Relaxed crystal structures

Mg3In2Cl8 (C2/m), relaxed in r2SCAN+rVV10:
{"group": "C2/m", "cell": {"a": 15.492, "b": 7.37, "c": 6.39, "beta": 106.88}, "sites": [["Mg", "2a", 0, 0, 0], ["Mg", "4h", 0, 0.2568, 0.5], ["In", "4i", 0.2786, 0, 0.8437], ["Cl", "4i", 0.0926, 0, 0.3962], ["Cl", "4i", 0.399, 0, 0.5585], ["Cl", "8j", 0.0915, 0.2362, 0.8895]]}

K3Mg2Cl7 (I4/mmm), relaxed in r2SCAN+rVV10:
{"group": "I4/mmm", "cell": {"a": 4.921, "c": 25.233}, "sites": [["K", "2a", 0, 0, 0], ["K", "4e", 0, 0, 0.1818], ["Mg", "4e", 0, 0, 0.4002], ["Cl", "2b", 0, 0, 0.5], ["Cl", "4e", 0, 0, 0.3031], ["Cl", "8g", 0, 0.5, 0.096]]}

KMgCl3 (Pnma), relaxed in r2SCAN+rVV10:
{"group": "Pnma", "cell": {"a": 6.968, "b": 9.841, "c": 6.885}, "sites": [["K", "4c", 0.0453, 0.25, 0.4887], ["Mg", "4a", 0, 0, 0], ["Cl", "4c", 0.4953, 0.25, 0.5604], ["Cl", "8d", 0.2097, 0.5304, 0.709]]}

RbMgCl3 (P63/mmc), relaxed in r2SCAN+rVV10:
{"group": "P6_3/mmc", "cell": {"a": 7.04, "c": 17.484}, "sites": [["Rb", "2b", 0, 0, 0.25], ["Rb", "4f", "1/3", "2/3", 0.0872], ["Mg", "2a", 0, 0, 0], ["Mg", "4f", "1/3", "2/3", 0.6608], ["Cl", "6h", 0.5062, 0.0124, 0.25], ["Cl", "12k", 0.166, 0.332, 0.5819]]}

K2MgCl4 (I4/mmm), relaxed in r2SCAN:
{"group": "I4/mmm", "cell": {"a": 4.937, "c": 15.602}, "sites": [["K", "4e", 0, 0, 0.3584], ["Mg", "2a", 0, 0, 0], ["Cl", "4c", 0, 0.5, 0], ["Cl", "4e", 0, 0, 0.1602]]}
